Relaxed surfaces of TaFe2 (P63/mmc)

Miller indices refer to the conventional cell with roughly a = 4.8 Å, c = 7.8 Å. A slab's termination, or an adsorbate's site, needn't be the most stable one. Unless it was free, the lattice is the bulk crystal's, which may come from another functional.

A (0001) slab (16 Fe and 8 Ta atoms, net moment 35.5 μB), relaxed in r2SCAN with the first 8 atoms held:
24
Lattice="4.8631 0 0 -2.4315 4.2115 0 0 0 29.1953" pbc="T T F"
Fe 0 0 11.861
Ta 0 2.808 12.317
Fe 1.235 0.713 13.838
Fe 3.628 0.713 13.838
Fe 2.432 2.786 13.838
Ta 0 2.808 15.358
Fe 0 0 15.815
Ta 2.432 1.404 16.271
Ta 0 2.808 7.641
Fe 0 0 7.717
Ta 2.432 1.404 8.46
Fe 0 1.412 9.867
Fe -1.209 3.505 9.867
Fe 1.209 3.505 9.867
Ta 2.432 1.404 11.411
Fe 0 1.427 17.795
Fe -1.196 3.498 17.795
Fe 1.196 3.498 17.795
Ta 2.432 1.404 19.273
Fe 0 0 19.772
Ta 0 2.808 20.268
Fe 1.232 0.711 21.689
Fe 3.631 0.711 21.689
Fe 2.432 2.789 21.689

A (10-10) slab (24 Fe and 12 Ta atoms, net moment 53.9 μB), relaxed in r2SCAN:
36
Lattice="4.8631 0 0 0 7.9078 0 0 0 26.1751" pbc="T T F"
Fe 2.432 5.931 7.358
Ta 0 4.484 7.669
Ta 0 7.378 7.669
Fe 1.168 1.977 8.139
Fe 3.695 1.977 8.139
Fe 2.432 3.958 8.822
Fe 2.432 7.904 8.822
Fe 1.209 5.931 9.632
Fe 3.654 5.931 9.632
Ta 0 0.468 10.299
Fe 2.432 1.977 10.281
Ta 0 3.486 10.299
Ta 2.432 4.412 11.678
Fe 0 5.931 11.688
Ta 2.432 7.45 11.678
Fe 1.235 1.977 12.375
Fe 3.629 1.977 12.375
Fe 0 0 13.088
Fe 0 3.954 13.088
Fe 1.235 5.931 13.8
Fe 3.629 5.931 13.8
Ta 2.432 0.458 14.497
Fe 0 1.977 14.487
Ta 2.432 3.496 14.497
Ta 0 4.422 15.876
Fe 2.432 5.931 15.894
Ta 0 7.44 15.876
Fe 1.209 1.977 16.543
Fe 3.654 1.977 16.543
Fe 2.432 0.004 17.353
Fe 2.432 3.95 17.353
Fe 1.168 5.931 18.036
Fe 3.695 5.931 18.036
Ta 0 0.53 18.506
Ta 0 3.424 18.506
Fe 2.432 1.977 18.817

A (11-20) slab (40 Fe and 20 Ta atoms, net moment 88.2 μB), relaxed in r2SCAN:
60
Lattice="7.9078 0 0 0 8.4231 0 0 0 27.0193" pbc="T T F"
Fe 1.977 3.829 7.509
Fe 5.931 4.594 7.509
Fe 0 0 8.591
Fe 3.954 0 8.591
Fe 1.977 1.482 8.701
Fe 5.931 6.941 8.701
Ta 4.397 2.805 8.779
Ta 7.465 2.805 8.779
Ta 0.443 5.618 8.779
Ta 3.511 5.618 8.779
Fe 5.931 0.692 9.789
Fe 1.977 3.51 9.845
Fe 5.931 4.913 9.845
Fe 1.977 7.731 9.789
Ta 0.458 1.387 11.096
Ta 3.496 1.387 11.096
Fe 5.931 2.768 11.094
Fe 0 4.212 11.102
Fe 3.954 4.212 11.102
Fe 1.977 5.655 11.094
Ta 4.412 7.036 11.096
Ta 7.45 7.036 11.096
Fe 5.931 0.706 12.267
Fe 1.977 3.491 12.322
Fe 5.931 4.932 12.322
Fe 1.977 7.717 12.267
Fe 0 0 13.51
Fe 3.954 0 13.51
Fe 1.977 1.417 13.51
Ta 4.415 2.804 13.51
Ta 7.446 2.804 13.51
Ta 0.461 5.62 13.51
Ta 3.492 5.62 13.51
Fe 5.931 7.006 13.51
Fe 1.977 3.491 14.697
Fe 5.931 4.932 14.697
Fe 5.931 0.706 14.753
Fe 1.977 7.717 14.753
Ta 0.458 1.387 15.923
Ta 3.496 1.387 15.923
Fe 5.931 2.768 15.926
Fe 0 4.212 15.917
Fe 3.954 4.212 15.917
Fe 1.977 5.655 15.926
Ta 4.412 7.036 15.923
Ta 7.45 7.036 15.923
Fe 5.931 0.692 17.231
Fe 1.977 3.51 17.175
Fe 5.931 4.913 17.175
Fe 1.977 7.731 17.231
Ta 4.397 2.805 18.24
Ta 7.465 2.805 18.24
Ta 0.443 5.618 18.24
Ta 3.511 5.618 18.24
Fe 1.977 1.482 18.318
Fe 5.931 6.941 18.318
Fe 0 0 18.428
Fe 3.954 0 18.428
Fe 1.977 3.829 19.51
Fe 5.931 4.594 19.51

A (10-11) slab (24 Fe and 12 Ta atoms, net moment 53.9 μB), relaxed in r2SCAN with the first 12 atoms held:
36
Lattice="4.8631 0 0 2.4315 8.9594 0 0 0 25.4321" pbc="T T F"
Fe 2.432 3.925 11.243
Ta 2.432 6.723 11.167
Fe 2.432 1.51 11.572
Fe 4.863 8.054 11.901
Ta 4.863 5.257 11.977
Ta 4.863 0.447 12.596
Fe 1.197 2.92 13.131
Fe 3.666 2.92 13.131
Fe 2.432 5 13.431
Fe 3.666 7.08 13.731
Fe 6.06 7.08 13.731
Ta 2.432 0.593 14.265
Fe 4.863 6.091 7.493
Ta 4.863 8.698 7.725
Fe 4.863 3.443 7.82
Fe 4.863 1.039 8.123
Ta 2.432 7.182 8.38
Ta 2.432 2.413 8.914
Fe 3.633 4.86 9.346
Fe 6.093 4.86 9.346
Fe 4.863 6.945 9.748
Fe 1.187 0.096 10.033
Fe 3.676 0.096 10.033
Ta 4.863 2.582 10.563
Ta 4.863 4.717 14.885
Fe 4.863 1.98 14.982
Fe 2.432 8.513 15.243
Fe 2.432 6.047 15.603
Ta 2.432 3.21 15.829
Ta 4.863 7.43 16.258
Fe 1.232 0.91 16.813
Fe 3.631 0.91 16.813
Fe 4.863 3.056 17.21
Fe 3.68 5.181 17.422
Fe 6.047 5.181 17.422
Ta 2.432 7.557 17.642

A (20-21) slab (48 Fe and 24 Ta atoms, net moment 107.1 μB), relaxed in r2SCAN with the first 26 atoms held:
72
Lattice="4.8631 0 0 2.4315 16.3667 0 0 0 26.6525" pbc="T T F"
Fe 2.432 2.737 11.063
Ta 2.432 15.363 11.52
Fe 2.432 0.46 11.932
Fe 3.666 8.652 11.9
Fe 6.06 8.652 11.9
Ta 4.863 11.181 11.859
Fe 2.432 6.558 12.08
Fe 2.432 12.656 12.229
Ta 4.863 1.934 12.302
Fe 1.197 4.464 12.261
Fe 3.666 4.464 12.261
Ta 4.863 14.119 12.641
Fe 2.432 10.378 13.098
Ta 4.863 6.638 13.555
Ta 2.432 2.456 13.894
Fe 3.666 16.293 13.935
Fe 6.06 16.293 13.935
Fe 2.432 8.101 13.967
Fe 2.432 14.199 14.115
Fe 4.863 3.931 14.264
Ta 4.863 9.576 14.337
Fe 3.666 12.105 14.296
Fe 6.06 12.105 14.296
Ta 2.432 5.394 14.676
Fe 4.863 1.653 15.133
Ta 4.863 14.279 15.589
Ta 2.432 0.185 7.687
Fe 4.863 1.587 7.747
Fe 3.611 9.771 7.842
Fe 6.115 9.771 7.842
Ta 2.432 12.303 8.008
Fe 4.863 7.57 8.081
Fe 4.863 13.811 8.058
Fe 1.181 5.409 8.204
Fe 3.682 5.409 8.204
Ta 2.432 2.96 8.391
Ta 2.432 15.215 8.644
Fe 4.863 11.511 8.966
Ta 2.432 7.721 9.387
Fe 1.179 1.014 9.878
Fe 3.684 1.014 9.878
Ta 4.863 3.528 9.868
Fe 4.863 9.196 9.873
Fe 4.863 15.276 10.048
Fe 2.432 5.037 10.178
Fe 3.635 13.196 10.235
Fe 6.091 13.196 10.235
Ta 2.432 10.631 10.304
Ta 4.863 6.494 10.611
Ta 2.432 10.133 15.89
Fe 1.227 7.564 15.96
Fe 3.636 7.564 15.96
Fe 2.432 15.748 15.99
Fe 4.863 5.485 16.141
Ta 2.432 0.857 16.335
Fe 1.243 3.374 16.326
Fe 3.62 3.374 16.326
Fe 4.863 11.579 16.339
Ta 2.432 13.054 16.823
Fe 4.863 9.244 17.23
Ta 2.432 5.54 17.553
Ta 4.863 1.391 17.914
Fe 3.682 15.266 17.944
Fe 6.044 15.266 17.944
Fe 4.863 6.936 18.135
Ta 2.432 8.449 18.187
Fe 4.863 13.155 18.231
Fe 3.611 10.975 18.342
Fe 6.115 10.975 18.342
Fe 2.432 2.9 18.417
Ta 4.863 4.239 18.515
Fe 2.432 0.649 19.126

A (10-13) slab (40 Fe and 20 Ta atoms, net moment 87.6 μB), relaxed in r2SCAN with the first 20 atoms held:
60
Lattice="4.8631 0 0 2.4315 14.9053 0 0 0 25.8739" pbc="T T F"
Ta 2.432 10.388 10.816
Fe 3.628 12.989 10.982
Fe 6.098 12.989 10.982
Ta 2.432 0.665 11.159
Fe 4.863 4.355 11.721
Fe 2.432 7.765 11.919
Fe 4.863 11.175 12.117
Ta 2.432 14.865 12.678
Fe 1.235 2.542 12.856
Fe 3.628 2.542 12.856
Ta 2.432 5.143 13.021
Fe 4.863 13.433 13.036
Ta 4.863 6.818 13.051
Fe 3.666 9.419 13.216
Fe 6.06 9.419 13.216
Ta 2.432 12.001 13.394
Fe 2.432 0.785 13.955
Fe 4.863 4.195 14.153
Fe 2.432 7.605 14.351
Ta 4.863 11.295 14.913
Fe 2.432 14.57 7.472
Fe 2.432 3.456 7.698
Fe 3.651 9.667 8.398
Fe 6.075 9.667 8.398
Fe 2.432 5.653 8.491
Ta 4.863 7.103 8.465
Fe 1.229 1.637 8.725
Fe 3.634 1.637 8.725
Ta 2.432 12.26 8.674
Ta 4.863 14.037 8.692
Ta 4.863 4.21 8.936
Fe 2.432 7.91 9.452
Fe 4.863 11.38 9.559
Fe 2.432 14.755 9.866
Ta 2.432 3.53 10.468
Fe 1.209 6.102 10.621
Fe 3.654 6.102 10.621
Fe 4.863 2.095 10.788
Ta 4.863 8.748 10.809
Fe 3.628 13.879 15.075
Fe 6.098 13.879 15.075
Ta 4.863 1.563 15.219
Ta 2.432 3.206 15.261
Fe 2.432 9.892 15.293
Fe 1.223 5.858 15.45
Fe 3.64 5.858 15.45
Ta 4.863 8.424 15.588
Fe 2.432 12.15 16.339
Fe 2.432 0.58 16.514
Fe 4.863 4.051 16.613
Ta 2.432 7.761 17.132
Fe 3.677 10.312 17.33
Fe 6.049 10.312 17.33
Ta 4.863 12.862 17.281
Ta 2.432 14.628 17.339
Ta 2.432 4.862 17.598
Fe 4.863 6.307 17.58
Fe 1.219 2.294 17.664
Fe 3.644 2.294 17.664
Fe 4.863 8.501 18.368

A (10-12) slab (32 Fe and 16 Ta atoms, net moment 69.7 μB), relaxed in r2SCAN:
48
Lattice="4.8631 0 0 0 11.5534 0 0 0 26.1355" pbc="T T F"
Ta 0 2.939 7.745
Fe 1.222 0.458 7.827
Fe 3.641 0.458 7.827
Fe 0 5.75 8.244
Ta 2.432 9.513 8.366
Fe 2.432 2.343 8.722
Fe 0 8.091 8.672
Fe 0 10.486 9.201
Ta 2.432 6.737 9.373
Fe 1.206 4.242 9.664
Fe 3.657 4.242 9.664
Ta 0 1.625 10.117
Ta 2.432 0.007 10.362
Fe 1.226 8.932 10.671
Fe 3.637 8.932 10.671
Ta 0 6.398 11.011
Fe 2.432 2.667 11.155
Fe 2.432 5.042 11.615
Fe 0 10.805 11.636
Fe 2.432 7.438 12.083
Ta 0 3.722 12.259
Fe 1.232 1.142 12.593
Fe 3.631 1.142 12.593
Ta 2.432 10.122 12.925
Ta 0 8.457 13.211
Fe 1.199 5.884 13.543
Fe 3.664 5.884 13.543
Ta 2.432 3.305 13.876
Fe 0 11.141 14.053
Fe 0 1.984 14.521
Fe 2.432 7.775 14.5
Fe 0 4.359 14.98
Ta 2.432 0.628 15.124
Fe 1.206 9.647 15.464
Fe 3.657 9.647 15.464
Ta 0 7.019 15.773
Ta 2.432 5.401 16.018
Fe 1.226 2.785 16.471
Fe 3.637 2.785 16.471
Ta 0 0.29 16.763
Fe 2.432 8.094 16.934
Fe 0 4.684 17.414
Fe 2.432 10.489 17.463
Ta 0 9.067 17.769
Fe 2.432 1.276 17.891
Fe 1.209 6.568 18.308
Fe 3.654 6.568 18.308
Ta 2.432 4.087 18.39

A (11-22) slab (48 Fe and 24 Ta atoms, net moment 106.8 μB), relaxed in r2SCAN with the first 24 atoms held:
72
Lattice="8.4231 0 0 0 9.2834 0 0 0 26.5309" pbc="T T F"
Fe 1.426 2.504 11.592
Fe 2.786 7.146 11.592
Ta 5.615 3.799 12.389
Ta 7.019 8.441 12.389
Fe 3.499 1.878 12.612
Fe 7.71 1.858 12.644
Fe 0 4.188 12.628
Fe 0.713 6.519 12.612
Fe 4.925 6.499 12.644
Fe 4.212 8.83 12.628
Ta 2.808 4.578 12.867
Ta 1.404 9.219 12.867
Fe 5.638 1.231 13.664
Fe 6.997 5.872 13.664
Ta 1.404 2.526 14.46
Ta 2.808 7.167 14.46
Fe 3.499 0.584 14.716
Fe 7.71 0.604 14.683
Fe 4.212 2.915 14.699
Fe 0.713 5.226 14.716
Fe 4.925 5.246 14.683
Fe 0 7.556 14.699
Ta 7.019 3.304 14.939
Ta 5.615 7.946 14.939
Fe 2.781 0.376 7.512
Fe 1.431 5.018 7.512
Fe 7.762 4.354 8.443
Fe 4.873 8.996 8.443
Ta 7.024 1.682 8.456
Fe 4.236 2.033 8.462
Fe 3.502 4.47 8.467
Ta 5.61 6.324 8.456
Fe 8.399 6.674 8.462
Fe 0.709 9.111 8.467
Ta 1.471 2.517 8.767
Ta 2.741 7.158 8.767
Fe 5.637 3.768 9.473
Fe 6.998 8.41 9.473
Ta 2.812 0.426 10.336
Ta 1.399 5.068 10.336
Fe 7.714 3.151 10.529
Fe 4.921 7.793 10.529
Fe 0.011 0.81 10.565
Fe 3.513 3.12 10.559
Fe 4.201 5.451 10.565
Fe 0.698 7.762 10.559
Ta 5.603 1.214 10.846
Ta 7.032 5.856 10.846
Fe 2.792 4.595 15.723
Fe 1.419 9.236 15.723
Ta 5.612 1.246 16.486
Ta 7.022 5.887 16.486
Fe 0.008 1.655 16.776
Fe 4.958 3.94 16.795
Fe 0.709 3.971 16.78
Fe 4.204 6.297 16.776
Fe 3.503 8.613 16.78
Fe 7.676 8.582 16.795
Ta 2.821 2.023 16.969
Ta 1.39 6.665 16.969
Fe 7.021 3.337 17.901
Fe 5.614 7.979 17.901
Ta 2.84 4.588 18.404
Ta 1.372 9.229 18.404
Fe 4.151 0.393 18.887
Ta 6.952 0.813 18.868
Fe 0.871 2.615 18.882
Fe 4.876 2.726 18.873
Fe 0.06 5.035 18.887
Ta 5.683 5.455 18.868
Fe 3.341 7.256 18.882
Fe 7.759 7.368 18.873

A (21-30) slab (56 Fe and 28 Ta atoms, net moment 124.3 μB), relaxed in r2SCAN:
84
Lattice="7.9078 0 0 0 12.8665 0 0 0 25.5121" pbc="T T F"
Fe 5.931 5.177 7.541
Fe 1.977 4.486 7.711
Ta 4.44 11.948 7.715
Ta 7.422 11.948 7.715
Fe 1.977 10.658 7.78
Fe 0.011 9.202 7.98
Fe 3.943 9.202 7.98
Fe 5.931 1.445 8.145
Fe 5.931 7.777 8.325
Fe 1.977 12.855 8.459
Ta 0.442 6.455 8.637
Ta 3.512 6.455 8.637
Fe 5.931 10.1 9.029
Ta 4.402 3.663 9.123
Ta 7.46 3.663 9.123
Fe 1.977 2.36 9.265
Fe 1.977 8.687 9.272
Fe 3.961 0.944 9.518
Fe 7.901 0.944 9.518
Fe 5.931 5.958 9.781
Fe 5.931 12.388 9.9
Fe 1.977 4.587 10.073
Ta 0.474 11.006 10.133
Ta 3.48 11.006 10.133
Fe 5.931 1.837 10.635
Ta 4.417 8.28 10.663
Ta 7.445 8.28 10.663
Fe 1.977 0.479 10.885
Fe 1.977 6.921 10.923
Fe 3.957 5.516 11.173
Fe 7.905 5.516 11.173
Fe 5.931 4.103 11.426
Fe 5.931 10.563 11.423
Ta 0.462 2.762 11.713
Ta 3.492 2.762 11.713
Fe 1.977 9.172 11.691
Ta 4.413 0.006 12.209
Ta 7.449 0.006 12.209
Fe 5.931 6.448 12.249
Fe 1.977 5.051 12.521
Fe 1.977 11.513 12.478
Fe 0 10.109 12.756
Fe 3.954 10.109 12.756
Fe 5.931 2.301 12.991
Fe 5.931 8.706 13.034
Fe 1.977 0.904 13.263
Ta 0.459 7.347 13.304
Ta 3.495 7.347 13.304
Ta 4.416 4.59 13.8
Ta 7.446 4.59 13.8
Fe 5.931 11.047 13.821
Fe 1.977 3.249 14.086
Fe 1.977 9.656 14.089
Fe 0.003 1.836 14.339
Fe 3.951 1.836 14.339
Fe 5.931 0.431 14.589
Fe 5.931 6.874 14.627
Ta 0.463 11.939 14.849
Ta 3.491 11.939 14.849
Fe 1.977 5.515 14.877
Fe 5.931 2.766 15.439
Ta 4.428 9.213 15.379
Ta 7.433 9.213 15.379
Fe 1.977 7.831 15.612
Fe 1.977 1.395 15.731
Fe 0.007 6.408 15.994
Fe 3.947 6.408 15.994
Fe 5.931 4.992 16.247
Fe 5.931 11.532 16.24
Ta 0.448 3.689 16.389
Ta 3.506 3.689 16.389
Fe 1.977 10.118 16.483
Ta 4.395 0.898 16.875
Ta 7.466 0.898 16.875
Fe 5.931 7.364 17.054
Fe 1.977 12.442 17.187
Fe 1.977 5.908 17.367
Fe 3.965 11.017 17.532
Fe 7.897 11.017 17.532
Fe 5.931 9.561 17.732
Fe 5.931 2.866 17.801
Ta 0.486 8.271 17.797
Ta 3.468 8.271 17.797
Fe 1.977 2.175 17.971

A (11-21) slab (40 Fe and 20 Ta atoms, net moment 89 μB), relaxed in r2SCAN with the first 21 atoms held:
60
Lattice="8.4231 0 0 4.2115 8.2732 0 0 0 26.5024" pbc="T T F"
Ta 9.827 6.407 11.365
Fe 4.212 6.844 11.499
Ta 7.019 7.28 11.633
Fe 6.997 0.46 12.08
Fe 3.499 4.591 12.098
Fe 7.71 4.603 12.062
Ta 2.808 1.913 12.527
Fe 8.423 2.35 12.661
Ta 5.615 2.787 12.795
Fe 4.925 0.109 13.224
Fe 9.849 4.24 13.242
Fe 0.713 0.097 13.26
Ta 5.615 5.693 13.689
Fe 8.423 6.129 13.823
Ta 11.231 6.566 13.957
Fe 3.499 3.888 14.386
Fe 7.71 3.877 14.422
Fe 6.997 8.019 14.404
Ta 7.019 1.199 14.851
Fe 4.212 1.635 14.985
Ta 1.404 2.072 15.119
Fe 3.817 6.067 7.523
Ta 2.762 3.341 8.136
Fe 8.43 3.696 8.106
Ta 5.585 4.293 8.389
Fe 9.056 1.437 8.52
Fe 5.053 1.631 8.526
Fe 9.888 5.664 8.615
Fe 8.412 7.578 9.063
Ta 5.599 7.132 9.159
Ta 11.189 7.97 9.375
Fe 2.786 1.171 9.692
Fe 7.758 5.332 9.707
Fe 3.492 5.312 9.751
Ta 7.031 2.621 10.227
Fe 4.227 3.038 10.37
Ta 9.812 3.515 10.531
Fe 0.709 0.839 10.869
Fe 4.916 0.799 10.903
Fe 5.65 4.954 10.946
Fe 5.646 3.53 15.541
Fe 4.913 7.692 15.567
Fe 9.125 7.654 15.61
Ta 9.808 4.969 15.963
Fe 4.229 5.428 16.102
Ta 7.037 5.873 16.25
Fe 3.504 3.164 16.744
Fe 7.729 3.155 16.77
Fe 11.21 7.305 16.772
Ta 2.74 0.478 17.197
Ta 5.594 1.374 17.329
Fe 8.39 0.941 17.391
Fe 1.466 2.839 17.841
Fe 4.919 6.874 17.916
Fe 9.098 7.023 17.928
Ta 5.654 4.284 18.168
Ta 2.805 5.084 18.367
Fe 8.438 4.746 18.455
Fe 3.846 2.455 18.967
Fe 6.995 6.638 18.97

A (20-23) slab (56 Fe and 28 Ta atoms, net moment 123.3 μB), relaxed in r2SCAN with the first 32 atoms held:
84
Lattice="4.8631 0 0 2.4315 20.2427 0 0 0 26.1642" pbc="T T F"
Ta 4.863 4.069 11.015
Fe 3.666 16.975 11.428
Fe 6.06 16.975 11.428
Fe 4.863 6.833 11.454
Fe 4.863 9.267 11.574
Fe 1.197 1.56 11.72
Fe 3.666 1.56 11.72
Fe 4.863 11.702 11.694
Ta 4.863 14.466 12.133
Fe 2.432 3.55 12.397
Ta 2.432 8.034 12.386
Ta 4.863 19.308 12.407
Ta 2.432 12.876 12.66
Fe 1.197 5.539 13.073
Fe 3.666 5.539 13.073
Fe 2.432 15.64 13.099
Fe 2.432 18.074 13.219
Fe 4.863 0.266 13.339
Fe 3.628 10.367 13.365
Fe 6.098 10.367 13.365
Ta 4.863 3.03 13.778
Fe 4.863 12.357 14.042
Ta 4.863 16.841 14.031
Ta 4.863 7.872 14.053
Ta 2.432 1.44 14.305
Fe 2.432 4.204 14.745
Fe 3.628 14.346 14.719
Fe 6.098 14.346 14.719
Fe 2.432 6.639 14.864
Fe 2.432 9.073 14.984
Fe 3.666 19.174 15.01
Fe 6.06 19.174 15.01
Fe 4.863 17.288 7.573
Ta 2.432 1.844 7.771
Ta 4.863 13.145 7.85
Ta 2.432 6.585 8
Fe 2.432 9.465 8.126
Fe 3.641 19.605 8.155
Fe 6.085 19.605 8.155
Fe 2.432 11.866 8.272
Fe 2.432 14.454 8.309
Fe 1.202 4.149 8.422
Fe 3.661 4.149 8.422
Ta 2.432 17.209 8.924
Fe 4.863 6.143 9.05
Ta 4.863 10.573 9.132
Ta 4.863 1.689 9.161
Ta 4.863 15.5 9.432
Fe 1.227 8.169 9.749
Fe 3.636 8.169 9.749
Fe 4.863 18.256 9.784
Fe 2.432 0.446 9.953
Fe 2.432 2.911 10.068
Fe 3.652 12.982 10.072
Fe 6.074 12.982 10.072
Ta 2.432 5.659 10.534
Fe 2.432 14.981 10.715
Ta 2.432 10.508 10.787
Ta 2.432 19.487 10.778
Ta 2.432 11.827 15.42
Ta 4.863 5.392 15.631
Fe 4.863 0.937 15.679
Ta 2.432 16.696 15.67
Ta 4.863 10.233 15.886
Fe 1.232 2.92 16.424
Fe 3.631 2.92 16.424
Fe 4.863 13.019 16.405
Fe 4.863 15.45 16.577
Fe 1.208 7.71 16.681
Fe 3.655 7.71 16.681
Fe 4.863 17.941 16.747
Ta 2.432 0.456 16.979
Ta 2.432 14.207 17.208
Ta 2.432 5.26 17.281
Fe 2.432 9.725 17.36
Ta 2.432 19.031 17.423
Fe 4.863 1.386 18.029
Fe 3.636 11.719 17.977
Fe 6.09 11.719 17.977
Fe 4.863 4.034 18.155
Fe 4.863 6.385 18.277
Fe 3.6 16.58 18.269
Fe 6.127 16.58 18.269
Ta 4.863 9.247 18.398

A (11-23) slab (48 Fe and 24 Ta atoms, net moment 106.7 μB), relaxed in r2SCAN with the first 29 atoms held:
72
Lattice="8.4231 0 0 4.2115 10.7584 0 0 0 25.3138" pbc="T T F"
Fe 8.423 8.719 10.715
Ta 5.615 9.054 11.024
Fe 3.499 0.251 11.148
Fe 7.71 0.225 11.176
Fe 2.786 5.617 11.162
Ta 5.615 2.179 11.299
Fe 8.423 2.515 11.608
Ta 2.808 2.851 11.918
Fe 9.136 4.806 12.041
Fe 4.925 4.78 12.069
Fe 9.849 10.172 12.055
Ta 7.019 6.734 12.192
Fe 4.212 7.07 12.502
Ta 9.827 7.406 12.812
Fe 6.997 3.968 12.949
Fe 11.922 9.36 12.935
Fe 7.71 9.334 12.963
Ta 1.404 0.531 13.086
Fe 4.212 0.866 13.396
Ta 7.019 1.202 13.705
Fe 4.925 3.157 13.828
Fe 5.638 8.523 13.843
Fe 9.136 3.131 13.857
Ta 2.808 5.086 13.98
Fe 8.423 5.421 14.289
Ta 5.615 5.757 14.599
Fe 2.786 2.32 14.736
Fe 7.71 7.712 14.722
Fe 3.499 7.686 14.75
Fe 11.204 8.876 7.625
Fe 7.774 3.548 7.656
Fe 3.218 3.717 7.673
Ta 1.33 1.486 7.837
Ta 5.671 5.39 7.95
Fe 8.472 5.767 7.968
Fe 5.578 2.687 8.438
Fe 4.921 8.047 8.42
Ta 2.826 6.281 8.504
Fe 9.16 8.14 8.479
Ta 7.019 9.958 8.775
Fe 4.203 10.314 8.887
Fe 3.491 1.825 9.267
Fe 7.647 1.906 9.34
Fe 7.014 7.238 9.317
Ta 9.858 10.717 9.286
Ta 9.813 3.859 9.536
Fe 4.189 4.127 9.791
Ta 7.013 4.494 10.209
Fe 1.416 1.059 10.296
Fe 9.126 6.429 10.27
Fe 4.929 6.462 10.258
Ta 11.239 8.41 10.454
Ta 9.83 9.646 14.805
Fe 4.223 9.987 15.204
Ta 7.03 10.264 15.462
Fe 0.716 1.51 15.63
Fe 4.972 1.476 15.668
Fe 9.832 6.901 15.688
Ta 6.963 3.398 15.773
Fe 4.208 3.817 16.136
Ta 9.83 4.176 16.257
Fe 7.687 5.999 16.539
Ta 5.586 7.889 16.528
Fe 7.045 0.69 16.581
Fe 3.509 6.095 16.595
Fe 8.371 8.359 17.031
Ta 11.178 8.741 17.071
Ta 2.804 1.831 17.214
Fe 9.082 10.589 17.347
Fe 5.633 5.231 17.392
Fe 5.111 10.581 17.374
Fe 8.569 2.416 17.757
